Relaxed structures from a DFT study of Al on Si's site next to Ga on Si's site in Si (Fd-3m)

They can include metastable forms, forms that only their symmetry keeps from distorting, and reference structures, such as a clean host or a free molecule. Many lattices were held, and may come from another functional. Learned potentials proposed many of the starting structures, and made any amorphous part.

A supercell with the defect (1 Al, 1 Ga and 214 Si atoms), relaxed in r2SCAN:
216
Lattice="16.3327 0 0 0 0 16.3327 0 -16.3327 0" pbc="T T T"
Si 0.681 -15.652 0.681
Si 11.572 -15.653 0.675
Si 6.134 -15.649 0.687
Si 3.404 -12.928 0.682
Si 8.849 -12.93 0.679
Si 14.291 -12.935 0.675
Si 0.683 -10.207 0.682
Si 6.125 -10.208 0.681
Si 11.569 -10.21 0.679
Si 3.403 -7.484 0.684
Si 8.846 -7.486 0.681
Si 14.288 -7.494 0.685
Si 0.68 -4.765 0.682
Si 6.123 -4.764 0.684
Si 11.567 -4.766 0.682
Si 3.404 -2.042 0.683
Si 8.845 -2.041 0.682
Si 14.29 -2.042 0.681
Si 4.766 -14.289 2.04
Si 10.21 -14.291 2.037
Si 15.652 -14.29 2.04
Si 2.044 -11.562 2.038
Si 7.486 -11.569 2.041
Si 12.93 -11.571 2.038
Si 4.764 -8.845 2.043
Si 10.208 -8.847 2.041
Si 15.649 -8.847 2.041
Si 2.042 -6.12 2.046
Si 7.484 -6.124 2.043
Si 12.928 -6.127 2.04
Si 4.761 -3.402 2.047
Si 10.201 -3.405 2.036
Si 15.652 -3.403 2.041
Si 2.043 -0.68 2.041
Si 7.487 -0.681 2.04
Si 12.929 -0.68 2.039
Si 14.29 -15.652 3.402
Si 3.403 -15.648 3.398
Si 8.84 -15.649 3.393
Si 0.68 -12.917 3.389
Si 6.124 -12.928 3.403
Si 11.569 -12.93 3.4
Si 3.403 -10.204 3.405
Si 8.846 -10.208 3.402
Si 14.289 -10.204 3.396
Si 0.682 -7.486 3.403
Si 6.122 -7.483 3.406
Si 11.568 -7.486 3.403
Si 3.394 -4.754 3.415
Si 8.843 -4.764 3.404
Si 14.287 -4.764 3.399
Si 0.677 -2.039 3.402
Si 6.127 -2.041 3.4
Si 11.553 -2.041 3.387
Si 2.044 -14.27 4.741
Si 15.655 -11.552 4.746
Si 12.908 -3.404 4.74
Si 10.189 -0.681 4.745
Si 7.487 -14.289 4.761
Si 12.929 -14.289 4.761
Si 4.764 -11.566 4.763
Si 10.208 -11.569 4.762
Si 2.042 -8.841 4.769
Si 7.484 -8.845 4.764
Si 12.929 -8.848 4.761
Si 4.758 -6.118 4.77
Si 10.205 -6.125 4.763
Si 15.645 -6.124 4.763
Si 2.031 -3.385 4.783
Si 7.481 -3.402 4.767
Si 4.773 -0.672 4.755
Si 15.652 -0.679 4.763
Si 11.541 -15.652 6.097
Si 0.684 -15.621 6.093
Si 6.129 -15.648 6.124
Si 3.404 -12.927 6.123
Si 8.846 -12.928 6.123
Si 14.292 -12.905 6.099
Si 0.681 -10.206 6.124
Si 6.122 -10.204 6.125
Si 11.567 -10.207 6.124
Si 3.393 -7.47 6.135
Si 8.843 -7.484 6.124
Si 14.288 -7.489 6.125
Si 0.66 -4.75 6.135
Si 6.112 -4.754 6.133
Si 11.566 -4.765 6.123
Si 3.406 -2.015 6.121
Si 8.845 -2.042 6.124
Si 14.256 -2.042 6.091
Si 15.653 -14.257 7.446
Si 12.891 -0.679 7.444
Si 4.786 -14.27 7.484
Si 10.204 -14.291 7.482
Si 2.042 -11.568 7.485
Si 7.489 -11.562 7.483
Si 12.931 -11.566 7.482
Si 10.202 -8.85 7.483
Si 4.759 -8.841 7.486
Si 15.652 -8.847 7.485
Si 2.025 -6.102 7.502
Si 7.481 -6.12 7.486
Si 12.909 -6.145 7.485
Si 4.745 -3.385 7.497
Si 10.207 -3.403 7.485
Si 15.552 -3.408 7.478
Si 7.486 -0.68 7.485
Si 2.064 -0.592 7.463
Si 14.271 -15.634 8.73
Ga 0.831 -2.179 8.697
Si 8.847 -15.652 8.847
Si 3.435 -15.621 8.843
Si 0.682 -12.931 8.845
Si 6.139 -12.917 8.847
Si 11.567 -12.929 8.841
Si 3.403 -10.206 8.847
Si 8.846 -10.207 8.844
Si 14.291 -10.208 8.847
Si 6.124 -7.486 8.845
Si 11.555 -7.5 8.848
Si 8.845 -4.765 8.847
Si 14.257 -4.793 8.849
Si 11.568 -2.044 8.846
Si 0.677 -7.486 8.851
Si 3.393 -4.75 8.868
Si 6.126 -2.039 8.85
Si 2.081 -14.257 10.207
Si 7.487 -14.29 10.208
Si 12.939 -14.304 10.184
Si 4.781 -11.552 10.205
Si 10.207 -11.568 10.209
Si 15.656 -11.569 10.204
Si 2.042 -8.847 10.208
Si 7.486 -8.847 10.211
Si 12.93 -8.848 10.208
Si 4.764 -6.124 10.215
Si 10.191 -6.141 10.207
Si 15.651 -6.124 10.209
Si 7.486 -3.403 10.208
Si 12.894 -3.439 10.212
Si 4.764 -0.679 10.209
Si 10.207 -0.683 10.205
Si 2.049 -3.408 10.308
Al 15.55 -0.589 10.31
Si 6.126 -15.652 11.57
Si 11.59 -15.67 11.556
Si 0.797 -15.634 11.589
Si 14.308 -12.954 11.552
Si 3.429 -12.905 11.568
Si 8.852 -12.935 11.569
Si 0.68 -10.208 11.569
Si 6.132 -10.204 11.571
Si 11.574 -10.214 11.569
Si 3.402 -7.489 11.572
Si 8.842 -7.494 11.572
Si 14.29 -7.487 11.57
Si 0.679 -4.793 11.603
Si 6.129 -4.764 11.573
Si 11.542 -4.789 11.57
Si 14.259 -2.146 11.601
Si 3.436 -2.042 11.604
Si 8.847 -2.042 11.57
Si 4.767 -14.289 12.931
Si 10.222 -14.302 12.92
Si 15.676 -14.304 12.921
Si 2.045 -11.566 12.929
Si 7.49 -11.571 12.93
Si 12.941 -11.586 12.919
Si 10.211 -8.851 12.93
Si 4.766 -8.848 12.931
Si 15.652 -8.848 12.93
Si 7.487 -6.127 12.932
Si 12.929 -6.127 12.931
Si 10.204 -3.407 12.931
Si 7.488 -0.68 12.931
Si 12.928 -0.711 12.932
Si 2.042 -6.146 12.951
Si 4.788 -3.404 12.952
Si 15.648 -3.439 12.966
Si 2.083 -0.679 12.969
Si 3.43 -15.652 14.319
Si 8.852 -15.653 14.288
Si 14.303 -15.67 14.27
Si 0.686 -12.929 14.293
Si 6.127 -12.93 14.291
Si 11.576 -12.937 14.284
Si 3.404 -10.207 14.293
Si 8.849 -10.21 14.291
Si 14.291 -10.214 14.286
Si 0.679 -7.5 14.305
Si 6.124 -7.486 14.293
Si 11.569 -7.489 14.291
Si 3.404 -4.765 14.294
Si 8.845 -4.766 14.293
Si 14.29 -4.789 14.318
Si 0.681 -2.043 14.292
Si 6.14 -2.041 14.307
Si 11.56 -2.048 14.3
Si 12.94 -14.301 15.638
Si 10.212 -11.572 15.648
Si 12.93 -8.851 15.649
Si 2.046 -14.291 15.656
Si 7.49 -14.291 15.65
Si 4.765 -11.569 15.652
Si 15.651 -11.568 15.653
Si 2.044 -8.85 15.658
Si 7.486 -8.847 15.652
Si 4.764 -6.125 15.655
Si 10.209 -6.126 15.652
Si 15.652 -6.141 15.669
Si 2.043 -3.403 15.653
Si 7.491 -3.405 15.659
Si 12.929 -3.406 15.656
Si 4.783 -0.681 15.671
Si 10.205 -0.682 15.655
Si 15.655 -0.683 15.653

A supercell with the defect (1 Ga and 215 Si atoms, charge -1), relaxed in r2SCAN:
216
Lattice="16.3327 0 0 0 0 16.3327 0 -16.3327 0" pbc="T T T"
Si 0.68 -15.653 0.679
Si 6.127 -15.652 0.684
Si 11.569 -15.652 0.68
Si 3.402 -12.931 0.681
Si 8.847 -12.93 0.68
Si 14.29 -12.931 0.68
Si 0.681 -10.205 0.684
Si 6.124 -10.208 0.681
Si 11.569 -10.209 0.68
Si 3.402 -7.486 0.68
Si 8.847 -7.486 0.68
Si 14.291 -7.489 0.683
Si 0.681 -4.763 0.68
Si 6.124 -4.764 0.68
Si 11.57 -4.763 0.68
Si 3.402 -2.042 0.68
Si 8.844 -2.042 0.683
Si 14.292 -2.041 0.679
Si 4.763 -14.291 2.042
Si 10.208 -14.291 2.041
Si 15.652 -14.292 2.041
Si 2.042 -11.57 2.042
Si 7.486 -11.569 2.042
Si 12.93 -11.569 2.041
Si 4.763 -8.847 2.042
Si 10.209 -8.847 2.041
Si 15.652 -8.847 2.041
Si 2.042 -6.124 2.041
Si 7.486 -6.124 2.041
Si 12.93 -6.124 2.041
Si 4.764 -3.403 2.041
Si 10.209 -3.402 2.041
Si 15.652 -3.402 2.041
Si 2.041 -0.681 2.042
Si 7.486 -0.681 2.041
Si 12.931 -0.68 2.041
Si 3.402 -15.653 3.404
Si 8.843 -15.652 3.4
Si 14.291 -15.653 3.405
Si 0.68 -12.931 3.404
Si 6.123 -12.931 3.404
Si 11.569 -12.931 3.403
Si 3.402 -10.209 3.404
Si 8.847 -10.208 3.403
Si 14.291 -10.205 3.4
Si 0.681 -7.489 3.4
Si 6.124 -7.486 3.403
Si 11.569 -7.485 3.403
Si 3.402 -4.764 3.403
Si 8.848 -4.764 3.403
Si 14.291 -4.763 3.403
Si 0.68 -2.042 3.405
Si 6.127 -2.042 3.4
Si 11.569 -2.042 3.403
Si 2.037 -14.295 4.768
Si 7.485 -14.291 4.764
Si 12.929 -14.29 4.764
Si 4.762 -11.571 4.765
Si 10.208 -11.569 4.764
Si 15.651 -11.563 4.758
Si 2.042 -8.848 4.764
Si 7.486 -8.847 4.764
Si 12.93 -8.846 4.764
Si 4.764 -6.125 4.764
Si 10.209 -6.123 4.765
Si 15.653 -6.131 4.757
Si 2.043 -3.403 4.764
Si 7.487 -3.403 4.764
Si 12.934 -3.399 4.767
Si 4.77 -0.682 4.758
Si 10.202 -0.679 4.757
Si 15.652 -0.681 4.768
Si 0.678 -15.655 6.136
Si 6.123 -15.653 6.126
Si 11.559 -15.657 6.115
Si 3.4 -12.933 6.127
Si 8.846 -12.931 6.125
Si 14.296 -12.922 6.116
Si 0.68 -10.21 6.126
Si 6.123 -10.209 6.125
Si 11.569 -10.208 6.125
Si 3.402 -7.487 6.125
Si 8.847 -7.486 6.125
Si 14.29 -7.485 6.125
Si 0.676 -4.774 6.116
Si 6.125 -4.764 6.125
Si 11.57 -4.762 6.127
Si 3.411 -2.037 6.116
Si 8.847 -2.042 6.125
Si 14.292 -2.041 6.134
Si 4.759 -14.295 7.49
Si 10.209 -14.29 7.485
Si 15.634 -14.287 7.481
Si 2.037 -11.574 7.49
Si 7.485 -11.57 7.486
Si 12.929 -11.57 7.485
Si 4.763 -8.848 7.486
Si 10.209 -8.846 7.485
Si 15.652 -8.847 7.486
Si 2.043 -6.124 7.485
Si 7.487 -6.124 7.485
Si 12.934 -6.121 7.489
Si 4.763 -3.403 7.485
Si 10.212 -3.399 7.489
Si 15.67 -3.408 7.479
Si 2.046 -0.699 7.481
Si 7.486 -0.681 7.486
Si 12.924 -0.662 7.479
Si 3.392 -15.655 8.85
Si 8.848 -15.653 8.848
Si 14.275 -15.639 8.834
Si 0.678 -12.941 8.85
Si 6.123 -12.931 8.847
Si 3.401 -10.21 8.847
Si 8.843 -10.205 8.847
Si 14.291 -10.21 8.848
Si 0.68 -7.485 8.848
Si 6.128 -7.489 8.847
Si 11.569 -7.485 8.847
Si 8.848 -4.764 8.847
Si 14.293 -4.755 8.848
Si 0.694 -2.057 8.834
Si 6.123 -2.041 8.848
Si 11.578 -2.04 8.848
Si 11.559 -12.921 8.852
Si 3.412 -4.774 8.852
Si 2.046 -14.287 10.226
Si 7.486 -14.292 10.208
Si 12.924 -14.285 10.19
Si 4.77 -11.563 10.209
Si 10.202 -11.562 10.207
Si 15.652 -11.573 10.208
Si 2.041 -8.847 10.208
Si 7.486 -8.847 10.208
Si 12.931 -8.846 10.208
Si 4.77 -6.131 10.207
Si 10.202 -6.13 10.209
Si 15.653 -6.12 10.207
Si 2.048 -3.408 10.19
Si 7.486 -3.402 10.208
Si 12.926 -3.407 10.224
Si 4.759 -0.681 10.208
Si 10.213 -0.68 10.207
Ga 15.653 -0.679 10.207
Si 6.123 -15.653 11.569
Si 11.578 -15.654 11.567
Si 0.694 -15.639 11.585
Si 3.411 -12.922 11.565
Si 8.847 -12.931 11.57
Si 14.292 -12.94 11.568
Si 0.68 -10.21 11.569
Si 6.127 -10.205 11.569
Si 11.569 -10.209 11.569
Si 3.402 -7.485 11.57
Si 8.844 -7.489 11.569
Si 14.292 -7.484 11.568
Si 0.679 -4.755 11.567
Si 6.124 -4.763 11.569
Si 11.56 -4.772 11.564
Si 14.277 -2.055 11.583
Si 3.393 -2.041 11.568
Si 8.849 -2.041 11.568
Si 4.763 -14.29 12.931
Si 10.212 -14.295 12.926
Si 15.671 -14.285 12.936
Si 2.043 -11.57 12.931
Si 7.487 -11.569 12.93
Si 12.934 -11.572 12.926
Si 4.764 -8.846 12.93
Si 10.209 -8.847 12.93
Si 15.652 -8.846 12.929
Si 2.038 -6.121 12.926
Si 7.486 -6.124 12.93
Si 12.93 -6.123 12.93
Si 4.76 -3.399 12.926
Si 10.21 -3.403 12.93
Si 15.635 -3.407 12.934
Si 2.048 -0.662 12.936
Si 7.486 -0.68 12.929
Si 12.926 -0.697 12.934
Si 3.412 -15.657 14.301
Si 8.848 -15.652 14.291
Si 14.293 -15.654 14.282
Si 0.676 -12.921 14.301
Si 6.125 -12.931 14.291
Si 11.57 -12.932 14.29
Si 3.402 -10.208 14.291
Si 8.847 -10.209 14.291
Si 14.291 -10.209 14.291
Si 0.681 -7.485 14.291
Si 6.124 -7.485 14.291
Si 11.57 -7.486 14.29
Si 3.401 -4.762 14.29
Si 8.847 -4.763 14.29
Si 14.296 -4.772 14.3
Si 0.679 -2.04 14.282
Si 6.124 -2.042 14.291
Si 11.56 -2.036 14.3
Si 12.934 -14.295 15.648
Si 2.038 -3.399 15.648
Si 15.653 -0.68 15.647
Si 2.043 -14.29 15.651
Si 7.487 -14.291 15.652
Si 4.764 -11.569 15.652
Si 10.209 -11.57 15.651
Si 15.653 -11.562 15.658
Si 2.042 -8.846 15.652
Si 7.486 -8.847 15.652
Si 12.93 -8.847 15.651
Si 4.763 -6.123 15.651
Si 10.209 -6.124 15.651
Si 15.651 -6.13 15.658
Si 7.486 -3.402 15.651
Si 12.93 -3.403 15.65
Si 4.77 -0.679 15.658
Si 10.202 -0.682 15.658
